Relaxed structures from a DFT study of these cases:
- bis(ethylcyclopentadienyl)ruthenium adsorbed on a full inhibitor layer of acetylacetone (enol) (bound by Hacac + OH* → C5H7O2* + H2O; 2.8 per nm²) on wurtzite CoO(0001) with 5.7 bridging OH per nm² (a model of cobalt's native oxide)
- the reaction Ru(EtCp)2 → C14H17Ru* + H* (by C-H scission, and then H2O leaves to the gas; Ru(EtCp)2 = bis(ethylcyclopentadienyl)ruthenium) at a full inhibitor layer of acetylacetone (enol) (bound by Hacac + OH* → C5H7O2* + H2O; 2.8 per nm²) on wurtzite CoO(0001) with 5.7 bridging OH per nm² (a model of cobalt's native oxide)
- the reaction O-H* + Ru(EtCp)2 → O-Ru(EtCp)* + EtCpH (Ru(EtCp)2 = bis(ethylcyclopentadienyl)ruthenium) at a full inhibitor layer of acetylacetone (enol) (bound by Hacac + OH* → C5H7O2* + H2O; 2.8 per nm²) on wurtzite CoO(0001) with 5.7 bridging OH per nm² (a model of cobalt's native oxide)
- the reaction [C5H7O2]* + Ru(EtCp)2 → EtCp* + [C5H7O2]Ru(EtCp)* (Ru(EtCp)2 = bis(ethylcyclopentadienyl)ruthenium) at a full inhibitor layer of acetylacetone (enol) (bound by Hacac + OH* → C5H7O2* + H2O; 2.8 per nm²) on wurtzite CoO(0001) with 5.7 bridging OH per nm² (a model of cobalt's native oxide)
- bis(ethylcyclopentadienyl)ruthenium adsorbed on a full inhibitor layer of acetylacetone (enol) (bound by Hacac + OH* → C5H7O2* + H2O; 2.8 per nm²), less one molecule per cell, on wurtzite CoO(0001) with 5.7 bridging OH per nm² (a model of cobalt's native oxide)
- the reaction Ru(EtCp)2 → C14H17Ru* + H* (by C-H scission, and then H2O leaves to the gas; Ru(EtCp)2 = bis(ethylcyclopentadienyl)ruthenium) at a full inhibitor layer of acetylacetone (enol) (bound by Hacac + OH* → C5H7O2* + H2O; 2.8 per nm²), less one molecule per cell, on wurtzite CoO(0001) with 5.7 bridging OH per nm² (a model of cobalt's native oxide)
- the reaction O-H* + Ru(EtCp)2 → O-Ru(EtCp)* + EtCpH (Ru(EtCp)2 = bis(ethylcyclopentadienyl)ruthenium) at a full inhibitor layer of acetylacetone (enol) (bound by Hacac + OH* → C5H7O2* + H2O; 2.8 per nm²), less one molecule per cell, on wurtzite CoO(0001) with 5.7 bridging OH per nm² (a model of cobalt's native oxide)

They can include metastable forms and reference structures, such as a clean host or a free molecule. Learned potentials proposed many of the starting structures, and made any amorphous part.

A slab (C34Co48H58O60Ru), relaxed in r2SCAN+rVV10 with the first 40 atoms held:
201
Lattice="12.7368 0 0 -6.3684 11.0304 0 0 0 32.5" pbc="T T F"
H 1.754 0.906 6.001
H 8.122 0.905 6.001
H 0.161 3.662 6
H 6.529 3.664 6.001
H -1.429 6.42 6.001
H 4.937 6.42 6.001
H -3.023 9.176 6.001
H 3.343 9.177 6.001
O 1.616 0.841 6.953
O 7.983 0.842 6.953
O 4.662 0.851 7.036
O 11.029 0.853 7.035
O 0.023 3.599 6.952
O 3.07 3.609 7.035
O 6.391 3.6 6.953
O 9.437 3.61 7.036
O -1.568 6.356 6.953
O 1.477 6.366 7.036
O 4.799 6.357 6.953
O 7.845 6.368 7.035
O -3.161 9.113 6.953
O -0.115 9.124 7.035
O 3.206 9.114 6.953
O 6.253 9.125 7.036
Co -0.131 1.685 7.573
Co 6.237 1.686 7.574
Co -1.722 4.443 7.574
Co 4.645 4.444 7.574
Co -3.314 7.199 7.574
Co 3.053 7.201 7.574
Co -4.906 9.958 7.574
Co 1.461 9.959 7.574
Co 3.227 1.888 7.74
Co 9.595 1.89 7.74
Co 1.635 4.645 7.739
Co 8.002 4.647 7.74
Co 0.044 7.403 7.741
Co 6.411 7.405 7.739
Co -1.549 10.16 7.74
Co 4.818 10.162 7.739
O -0.044 1.859 9.524
O -1.679 4.602 9.51
O 4.74 4.56 9.515
O 3.146 7.346 9.53
O -3.273 7.407 9.507
O 1.532 10.111 9.52
O -4.826 10.205 9.515
O 6.32 1.802 9.554
O 3.24 1.777 9.708
O 9.548 1.872 9.701
O 1.609 4.551 9.691
O 7.908 4.624 9.706
O 0.029 7.279 9.678
O 6.338 7.397 9.685
O -1.56 10.115 9.683
O 4.705 10.146 9.68
Co -1.683 6.451 10.106
Co -3.238 9.253 10.134
Co 7.927 0.907 10.207
Co 6.297 3.635 10.226
Co -0.082 3.7 10.178
Co 4.725 6.389 10.152
Co 3.097 9.183 10.199
Co 6.346 9.278 10.25
Co 1.54 1.001 10.252
Co 3.211 3.627 10.347
Co 7.937 6.485 10.334
Co 0.003 9.142 10.3
Co 11.151 0.961 10.364
Co 9.52 3.718 10.374
Co 1.629 6.388 10.36
Co 4.809 0.88 10.475
O -1.791 6.493 12.014
O 8.049 0.81 12.14
O -0.185 3.753 12.089
O 4.825 6.26 12.075
O 3.098 9.104 12.135
O -3.228 9.325 12.051
O 1.512 1.113 12.21
O 6.308 3.541 12.179
O -0.002 8.959 12.237
O 6.345 9.344 12.214
O 11.185 0.907 12.32
O 3.248 3.559 12.291
O 9.45 3.78 12.34
O 7.894 6.571 12.329
O 1.701 6.313 12.351
O 4.857 0.766 12.474
Co -4.78 10.268 12.631
Co 6.208 7.461 12.707
Co 1.556 4.404 12.845
Co 7.811 4.667 12.795
Co -0.053 7.092 12.768
Co 3.317 7.3 12.776
Co -3.217 7.535 12.79
Co 6.494 1.737 12.857
Co -1.665 4.746 12.873
Co 1.53 10.007 12.862
Co 9.532 1.818 12.975
Co -0.071 2.014 13.024
Co 4.801 4.507 13.013
Co 4.652 10.093 12.963
Co 3.191 1.741 13.081
Co -1.579 9.872 13.103
O 4.76 8.188 13.999
O -0.663 5.852 14.234
O 7.944 2.272 14.33
O 0.974 3.215 14.303
O 6.49 5.043 14.321
O -2.22 8.347 14.301
O -3.82 10.888 14.293
O 10.813 2.503 14.445
O 0.288 10.383 14.433
O 3.137 10.641 14.356
O 3.711 5.216 14.574
H -1.588 7.699 14.647
H -0.03 5.352 14.764
H 1.661 2.897 14.893
H 4.882 7.955 14.925
O 3.722 2.249 14.996
H 7.073 9.319 15.203
H 8.353 6.661 15.303
C 6.499 5.65 15.447
C -4.193 10.842 15.512
C 8.069 2.427 15.591
C 3.018 10.406 15.603
C 10.581 2.588 15.695
C 4.012 5.776 15.665
C 0.514 10.253 15.683
H 5.944 2.346 15.772
H 5.117 10.725 15.855
H 8.459 5.075 16.039
C 7.847 5.982 16.001
H 2.498 7.226 16.019
H -4.182 8.805 16.008
C -4.922 9.611 15.954
C 3.274 1.941 16.142
C 5.329 5.994 16.135
H -1.342 9.349 16.215
C 9.295 2.57 16.256
C 1.791 10.216 16.259
C 2.476 0.819 16.429
H -0.228 1.952 16.352
C 6.817 2.464 16.412
H -0.49 3.677 16.448
H 2.032 5.584 16.443
H -2.191 6.477 16.353
C 4.277 10.327 16.424
H 5.09 0.043 16.457
C 2.859 6.296 16.478
C -0.972 2.71 16.61
C -0.692 10.156 16.563
H 4.496 9.285 16.682
H 6.741 3.418 16.942
H -5.401 9.734 16.925
H 4.315 3.616 17.001
H 7.815 6.444 16.988
H 5.444 6.467 17.103
H 6.834 1.676 17.169
H 9.237 2.637 17.335
C 3.596 2.857 17.298
C -1.736 6.254 17.305
H 0.102 7.518 17.266
H 1.836 10.084 17.333
H 2.128 0.702 17.447
H 4.168 10.881 17.358
H 3.132 6.504 17.513
H 2.678 3.349 17.633
H -0.439 10.001 17.611
H -1.254 2.626 17.658
C -0.51 6.797 17.788
H 3.983 2.289 18.148
H -2.962 9.904 18.108
H 9.614 4.75 18.204
C -2.223 5.338 18.285
H 7.844 8.129 18.706
H 1.825 8.113 18.787
C -3.014 9.302 19.001
C -0.225 6.224 19.07
Ru -2.125 7.313 19.18
C -4.035 8.358 19.321
C -1.293 5.315 19.368
H 1.768 5.717 19.573
H 7.922 5.337 19.752
C 1.574 7.846 19.816
C 1.003 6.436 19.897
H 6.582 6.476 19.887
C -2.073 9.307 20.074
H -1.194 9.928 20.141
H 0.845 8.573 20.178
H -1.367 4.712 20.261
H 2.483 7.936 20.415
C 7.302 5.889 20.461
C -3.732 7.764 20.588
H 0.774 6.186 20.937
C -2.513 8.36 21.048
H 6.738 5.174 21.061
C 8.166 6.781 21.345
H 8.823 6.166 21.966
H 7.52 7.333 22.039
H -2.022 8.135 21.984

A slab (C34Co48H58O60Ru), relaxed in r2SCAN+rVV10 with the first 40 atoms held:
201
Lattice="12.7368 0 0 -6.3684 11.0304 0 0 0 32.5" pbc="T T F"
H 1.754 0.906 6.001
H 8.122 0.905 6.001
H 0.161 3.662 6
H 6.529 3.664 6.001
H -1.429 6.42 6.001
H 4.937 6.42 6.001
H -3.023 9.176 6.001
H 3.343 9.177 6.001
O 1.616 0.841 6.953
O 7.983 0.842 6.953
O 4.662 0.851 7.036
O 11.029 0.853 7.035
O 0.023 3.599 6.952
O 3.07 3.609 7.035
O 6.391 3.6 6.953
O 9.437 3.61 7.036
O -1.568 6.356 6.953
O 1.477 6.366 7.036
O 4.799 6.357 6.953
O 7.845 6.368 7.035
O -3.161 9.113 6.953
O -0.115 9.124 7.035
O 3.206 9.114 6.953
O 6.253 9.125 7.036
Co -0.131 1.685 7.573
Co 6.237 1.686 7.574
Co -1.722 4.443 7.574
Co 4.645 4.444 7.574
Co -3.314 7.199 7.574
Co 3.053 7.201 7.574
Co -4.906 9.958 7.574
Co 1.461 9.959 7.574
Co 3.227 1.888 7.74
Co 9.595 1.89 7.74
Co 1.635 4.645 7.739
Co 8.002 4.647 7.74
Co 0.044 7.403 7.741
Co 6.411 7.405 7.739
Co -1.549 10.16 7.74
Co 4.818 10.162 7.739
O -0.041 1.851 9.524
O -1.677 4.597 9.509
O 4.74 4.553 9.514
O 3.149 7.342 9.53
O -3.27 7.402 9.507
O 1.536 10.108 9.521
O -4.822 10.197 9.516
O 6.324 1.796 9.555
O 3.243 1.774 9.707
O 9.55 1.869 9.702
O 1.611 4.546 9.69
O 7.908 4.619 9.706
O 0.032 7.277 9.678
O 6.341 7.392 9.685
O -1.556 10.111 9.683
O 4.709 10.143 9.679
Co -1.679 6.447 10.102
Co 4.729 6.384 10.149
Co -3.232 9.247 10.134
Co 7.931 0.901 10.212
Co 1.545 0.992 10.249
Co 6.299 3.629 10.223
Co -0.08 3.693 10.175
Co 3.102 9.178 10.2
Co 6.348 9.273 10.249
Co 7.94 6.48 10.334
Co 0.008 9.14 10.3
Co 11.152 0.957 10.367
Co 3.211 3.621 10.351
Co 9.522 3.714 10.375
Co 1.632 6.383 10.359
Co 4.812 0.877 10.477
O -1.788 6.489 12.01
O 8.052 0.811 12.147
O -0.189 3.751 12.084
O 4.823 6.257 12.07
O 3.098 9.098 12.134
O -3.226 9.32 12.05
O 1.52 1.1 12.205
O 6.303 3.538 12.175
O 0.003 8.957 12.238
O 6.344 9.337 12.214
O 11.187 0.906 12.325
O 3.239 3.55 12.295
O 9.446 3.782 12.339
O 1.7 6.307 12.349
O 7.894 6.566 12.329
O 4.858 0.762 12.477
Co -4.781 10.255 12.635
Co 6.206 7.454 12.71
Co 7.806 4.662 12.799
Co -0.05 7.089 12.766
Co 3.316 7.295 12.777
Co -3.217 7.528 12.785
Co 6.492 1.738 12.861
Co 1.55 4.4 12.851
Co -1.666 4.745 12.869
Co 1.532 10.004 12.867
Co 9.532 1.823 12.976
Co -0.057 2.006 13.004
Co 4.793 4.504 13.006
Co 4.652 10.09 12.96
Co 3.192 1.731 13.088
Co -1.577 9.865 13.103
O 4.762 8.178 14.002
O -0.665 5.851 14.231
O 7.917 2.276 14.335
O 0.957 3.205 14.304
O 6.474 5.041 14.319
O -2.219 8.337 14.297
O -3.833 10.872 14.301
O 0.292 10.377 14.444
O 3.137 10.628 14.36
O 10.768 2.494 14.466
O 3.697 5.221 14.56
H -1.584 7.685 14.632
H -0.043 5.351 14.772
H 1.656 2.89 14.882
H 4.88 7.945 14.928
O 3.669 2.246 15.013
H 7.102 9.259 15.219
H 8.346 6.619 15.335
C 6.479 5.627 15.456
C -4.181 10.798 15.526
C 8.032 2.385 15.603
C 3.024 10.365 15.602
C 10.539 2.552 15.716
C 3.992 5.763 15.662
C 0.522 10.21 15.689
H 5.912 2.208 15.776
H 5.132 10.652 15.84
H 8.428 5.021 16.048
C 7.828 5.937 16.021
H 2.478 7.212 16.015
H -4.129 8.753 15.98
C -4.882 9.548 15.96
C 5.307 5.965 16.144
C 3.244 1.915 16.162
H -1.325 9.282 16.21
H -0.258 1.922 16.342
C 9.253 2.513 16.279
C 1.802 10.156 16.258
C 6.773 2.397 16.414
H 2.004 5.567 16.414
H -2.179 6.528 16.359
C 4.286 10.28 16.418
C 2.491 0.763 16.453
H -0.542 3.64 16.492
C 2.831 6.277 16.469
H -1.275 11.002 16.485
C -1.009 2.662 16.627
C -0.68 10.088 16.571
H 4.487 9.242 16.703
H 6.646 3.376 16.888
H -5.341 9.644 16.944
H 4.29 3.578 17.034
H 7.797 6.385 17.014
H 5.418 6.422 17.12
H 6.821 1.656 17.215
C 3.534 2.848 17.312
C -1.723 6.239 17.293
H 0.152 7.46 17.331
H 1.851 9.988 17.327
H 4.19 10.858 17.339
H 9.193 2.548 17.36
H 2.167 0.624 17.476
H 3.086 6.473 17.511
H 2.615 3.383 17.577
H -0.422 9.915 17.615
H -1.285 2.542 17.674
C -0.482 6.723 17.803
H 9.576 4.745 18.132
H 3.851 2.295 18.198
C -2.238 5.295 18.232
H -2.934 9.796 18.157
H 7.884 8.042 18.852
C -0.234 6.075 19.054
C -2.958 9.21 19.063
Ru -2.081 7.223 19.206
C -1.322 5.18 19.326
C -3.972 8.272 19.432
H 0.621 6.244 19.691
H 7.987 5.273 19.878
H 6.655 6.405 20.115
C -1.968 9.21 20.091
H -1.065 9.804 20.107
H -1.048 3.252 20.161
C -1.454 4.225 20.47
C 7.41 5.81 20.633
H 10.219 4.057 20.667
C -3.614 7.68 20.688
C -2.371 8.269 21.089
H 6.886 5.082 21.254
C 8.323 6.691 21.479
H 0.325 4.771 21.589
C -0.751 4.67 21.746
H -1.83 8.033 21.993
H -1.131 5.637 22.076
H 9.011 6.067 22.058
H 7.717 7.236 22.214
H -0.9 3.945 22.548

A slab (C34Co48H58O60Ru), relaxed in r2SCAN+rVV10 with the first 40 atoms held:
201
Lattice="12.7368 0 0 -6.3684 11.0304 0 0 0 32.5" pbc="T T F"
H 1.754 0.906 6.001
H 8.122 0.905 6.001
H 0.161 3.662 6
H 6.529 3.664 6.001
H -1.429 6.42 6.001
H 4.937 6.42 6.001
H -3.023 9.176 6.001
H 3.343 9.177 6.001
O 1.616 0.841 6.953
O 7.983 0.842 6.953
O 4.662 0.851 7.036
O 11.029 0.853 7.035
O 0.023 3.599 6.952
O 3.07 3.609 7.035
O 6.391 3.6 6.953
O 9.437 3.61 7.036
O -1.568 6.356 6.953
O 1.477 6.366 7.036
O 4.799 6.357 6.953
O 7.845 6.368 7.035
O -3.161 9.113 6.953
O -0.115 9.124 7.035
O 3.206 9.114 6.953
O 6.253 9.125 7.036
Co -0.131 1.685 7.573
Co 6.237 1.686 7.574
Co -1.722 4.443 7.574
Co 4.645 4.444 7.574
Co -3.314 7.199 7.574
Co 3.053 7.201 7.574
Co -4.906 9.958 7.574
Co 1.461 9.959 7.574
Co 3.227 1.888 7.74
Co 9.595 1.89 7.74
Co 1.635 4.645 7.739
Co 8.002 4.647 7.74
Co 0.044 7.403 7.741
Co 6.411 7.405 7.739
Co -1.549 10.16 7.74
Co 4.818 10.162 7.739
O -0.047 1.856 9.526
O -1.679 4.6 9.511
O 4.742 4.56 9.516
O 3.148 7.344 9.53
O -3.271 7.409 9.506
O 1.533 10.11 9.519
O -4.825 10.207 9.515
O 6.319 1.803 9.553
O 3.238 1.78 9.708
O 9.548 1.871 9.701
O 1.609 4.549 9.691
O 7.909 4.622 9.707
O 0.03 7.276 9.678
O 6.337 7.398 9.685
O -1.559 10.116 9.683
O 4.706 10.146 9.68
Co -1.682 6.45 10.103
Co -3.237 9.256 10.134
Co 7.926 0.907 10.205
Co 6.297 3.634 10.228
Co -0.082 3.698 10.176
Co 4.726 6.389 10.155
Co 3.099 9.182 10.199
Co 6.347 9.279 10.249
Co 1.539 1.002 10.255
Co 7.938 6.486 10.328
Co 0.004 9.141 10.296
Co 11.148 0.96 10.368
Co 3.212 3.628 10.351
Co 9.521 3.716 10.377
Co 1.631 6.387 10.36
Co 4.807 0.882 10.474
O -1.79 6.493 12.012
O 8.045 0.811 12.135
O -0.184 3.753 12.087
O 4.828 6.264 12.079
O 3.1 9.109 12.134
O -3.228 9.333 12.05
O 1.514 1.124 12.213
O 6.307 3.541 12.183
O -0.002 8.957 12.232
O 6.348 9.353 12.214
O 11.181 0.909 12.326
O 3.254 3.567 12.295
O 9.456 3.774 12.344
O 7.895 6.576 12.321
O 1.705 6.314 12.352
O 4.855 0.771 12.472
Co -4.778 10.277 12.634
Co 6.211 7.469 12.701
Co 1.555 4.404 12.837
Co 7.818 4.668 12.781
Co -0.052 7.092 12.764
Co 3.319 7.304 12.772
Co -3.216 7.54 12.781
Co 6.492 1.737 12.865
Co -1.662 4.748 12.873
Co 1.529 10.006 12.859
Co 9.525 1.811 12.988
Co -0.075 2.014 13.027
Co 4.807 4.515 13.022
Co 4.653 10.096 12.97
Co 3.193 1.748 13.083
Co -1.578 9.873 13.103
O 4.761 8.197 13.995
O -0.664 5.856 14.234
O 7.936 2.247 14.342
O 0.969 3.226 14.301
O 6.531 5.039 14.321
O -2.222 8.344 14.298
O -3.823 10.896 14.298
O 0.267 10.387 14.415
O 3.116 10.643 14.357
O 10.806 2.494 14.459
O 3.761 5.214 14.611
H -1.587 7.691 14.631
H -0.025 5.359 14.76
H 1.656 2.909 14.892
H 4.9 7.964 14.918
O 3.722 2.255 14.998
H 8.407 6.699 15.248
H 7.033 9.363 15.195
C 6.562 5.672 15.431
C -4.212 10.865 15.513
C 8.054 2.462 15.595
C 2.984 10.435 15.609
C 10.566 2.631 15.702
C 4.079 5.811 15.677
C 0.478 10.279 15.67
H 5.926 2.478 15.759
H 5.061 10.842 15.903
H 8.539 5.116 15.987
C 7.918 6.017 15.956
H 2.558 7.266 15.976
H -4.24 8.829 16.02
C -4.965 9.647 15.953
C 3.263 1.959 16.142
C 5.402 6.034 16.128
H -1.388 9.389 16.186
C 9.277 2.637 16.258
C 1.752 10.259 16.257
H 5.052 0.084 16.415
C 2.458 0.841 16.429
H -0.23 2.05 16.372
C 6.798 2.522 16.409
C 4.238 10.366 16.437
H -0.537 3.769 16.453
H 2.117 5.652 16.511
C 2.939 6.371 16.483
H -2.164 6.783 16.478
C -0.738 10.195 16.536
C -0.994 2.79 16.62
H 4.51 9.32 16.618
H 7.892 6.482 16.941
H -5.455 9.784 16.916
H 6.765 3.445 16.995
H 4.291 3.645 16.997
H 6.77 1.69 17.117
H 5.53 6.538 17.079
H 9.213 2.76 17.332
C 3.576 2.883 17.294
H 0.224 7.656 17.341
H 1.786 10.144 17.334
H 2.099 0.732 17.445
C -1.669 6.471 17.384
H 4.1 10.844 17.408
H 3.233 6.644 17.497
H 2.653 3.37 17.625
H -0.498 10.046 17.587
H -1.279 2.71 17.668
C -0.398 6.929 17.843
H 3.964 2.322 18.148
H 9.667 4.953 18.233
C -2.148 5.506 18.318
H 7.443 8.024 18.42
H -3.268 9.81 18.357
H 1.975 8.141 18.869
C -0.081 6.251 19.065
Ru -1.915 7.413 19.346
C -3.021 9.294 19.273
C -1.171 5.368 19.351
H 1.928 5.683 19.439
H 7.854 5.759 19.466
H 6.147 6.224 19.535
C 7.528 7.897 19.503
H -1.037 10.178 19.824
C 1.183 6.374 19.855
C 7.148 6.474 19.892
C 1.763 7.784 19.879
C -3.832 8.309 19.923
H 6.806 8.596 19.945
C -1.833 9.483 20.043
H -1.23 4.701 20.198
H 1.051 8.478 20.33
H 2.694 7.817 20.447
H 0.993 6.035 20.877
H 7.154 6.342 20.975
C -3.126 7.889 21.097
C -1.897 8.613 21.171
H -3.472 7.163 21.816
H -1.161 8.533 21.956

A slab (C20Co48H40O60), relaxed in r2SCAN+rVV10 with the first 40 atoms held:
168
Lattice="12.7368 0 0 -6.3684 11.0304 0 0 0 25" pbc="T T F"
H 1.754 0.906 6.001
H 8.122 0.905 6.001
H 0.161 3.662 6
H 6.529 3.664 6.001
H -1.429 6.42 6.001
H 4.937 6.42 6.001
H -3.023 9.176 6.001
H 3.343 9.177 6.001
O 1.616 0.841 6.953
O 7.983 0.842 6.953
O 4.662 0.851 7.036
O 11.029 0.853 7.035
O 0.023 3.599 6.952
O 3.07 3.609 7.035
O 6.391 3.6 6.953
O 9.437 3.61 7.036
O -1.568 6.356 6.953
O 1.477 6.366 7.035
O 4.799 6.357 6.953
O 7.845 6.368 7.035
O -3.161 9.113 6.953
O -0.115 9.124 7.035
O 3.206 9.114 6.953
O 6.253 9.125 7.036
Co -0.131 1.685 7.573
Co 6.237 1.686 7.574
Co -1.722 4.443 7.574
Co 4.645 4.444 7.574
Co -3.314 7.199 7.574
Co 3.053 7.201 7.574
Co -4.906 9.958 7.574
Co 1.461 9.959 7.574
Co 3.227 1.888 7.74
Co 9.595 1.89 7.74
Co 1.635 4.645 7.739
Co 8.002 4.647 7.74
Co 0.044 7.403 7.741
Co 6.411 7.405 7.739
Co -1.549 10.16 7.74
Co 4.818 10.162 7.739
O -0.041 1.854 9.524
O -1.679 4.596 9.512
O 4.747 4.553 9.515
O 3.153 7.341 9.531
O -3.269 7.399 9.508
O 1.536 10.102 9.521
O -4.817 10.199 9.513
O 6.325 1.792 9.557
O 3.249 1.773 9.707
O 9.55 1.867 9.702
O 1.616 4.547 9.691
O 7.911 4.618 9.707
O 0.031 7.275 9.679
O 6.342 7.392 9.686
O -1.554 10.106 9.685
O 4.71 10.15 9.68
Co -1.678 6.445 10.107
Co -3.232 9.244 10.134
Co 7.934 0.896 10.209
Co 1.548 0.995 10.241
Co 6.304 3.626 10.224
Co -0.078 3.696 10.169
Co 4.731 6.382 10.153
Co 3.105 9.179 10.198
Co 6.35 9.276 10.239
Co 3.217 3.621 10.347
Co 7.94 6.478 10.333
Co 0.01 9.137 10.306
Co 11.152 0.964 10.373
Co 9.522 3.711 10.378
Co 1.633 6.386 10.357
Co 4.814 0.871 10.477
O -1.79 6.49 12.017
O 8.054 0.803 12.142
O -0.181 3.766 12.08
O 4.826 6.261 12.077
O 3.105 9.108 12.133
O -3.234 9.318 12.05
O 1.525 1.109 12.195
O 6.309 3.535 12.179
O 0.006 8.96 12.244
O 6.343 9.348 12.203
O 11.194 0.932 12.331
O 3.252 3.55 12.291
O 9.443 3.777 12.344
O 1.7 6.317 12.349
O 7.886 6.566 12.329
O 4.86 0.748 12.483
Co -4.784 10.266 12.631
Co 6.205 7.468 12.707
Co 6.494 1.729 12.847
Co 1.564 4.408 12.832
Co 7.807 4.665 12.803
Co -0.054 7.093 12.782
Co 3.317 7.306 12.776
Co -3.222 7.524 12.784
Co -1.669 4.744 12.872
Co 1.538 10.003 12.88
Co 9.529 1.817 13
Co -0.043 2.024 12.997
Co 4.805 4.504 13.008
Co 4.663 10.107 12.952
Co 3.197 1.731 13.085
Co -1.583 9.853 13.1
O 4.762 8.198 14
O -0.65 5.841 14.245
O 7.911 2.239 14.332
O 0.972 3.221 14.298
O 6.489 5.03 14.341
O -2.23 8.339 14.296
O 3.152 10.674 14.327
O -3.841 10.905 14.288
O 10.758 2.541 14.487
O 3.695 5.231 14.546
O 0.328 10.329 14.482
H 0.016 5.316 14.708
H -1.622 7.683 14.669
H 1.691 2.91 14.855
H 4.886 7.95 14.922
O 3.663 2.269 15.008
H 8.383 6.581 15.283
H 7.058 9.338 15.257
C 6.479 5.662 15.453
C -4.147 10.802 15.523
C 8 2.458 15.587
C 3.986 5.791 15.639
C 3.076 10.49 15.588
H 5.875 2.361 15.718
C 10.495 2.74 15.715
C 0.589 10.211 15.725
H -4.121 8.738 15.814
H 5.152 10.971 15.779
C -4.847 9.548 15.937
C 7.814 6.012 16.028
H 2.454 7.23 15.958
C 5.298 6.01 16.121
C 3.28 1.914 16.164
H 8.386 5.097 16.211
C 9.203 2.698 16.264
H -1.167 9.155 16.306
C 1.878 10.261 16.277
H -0.274 2.337 16.445
C 6.732 2.461 16.381
H -0.697 4.031 16.381
H 2.006 5.589 16.404
C 2.822 6.314 16.437
C 4.362 10.507 16.371
C 2.561 0.744 16.462
H -1.266 10.878 16.517
C -1.087 3.041 16.629
H 4.67 9.484 16.61
C -0.591 10.025 16.63
H 6.64 3.39 16.949
H 7.74 6.593 16.947
H 4.262 3.63 17.007
H -5.205 9.58 16.966
H 6.739 1.641 17.103
H 5.399 6.496 17.084
H 10.609 0.017 17.311
C 3.577 2.845 17.315
H 9.121 2.859 17.332
H 1.954 10.141 17.35
H 2.282 0.575 17.494
H 3.082 6.543 17.47
H -1.382 3.022 17.677
H 2.644 3.305 17.653
H -0.306 9.922 17.677
H 3.993 2.3 18.165
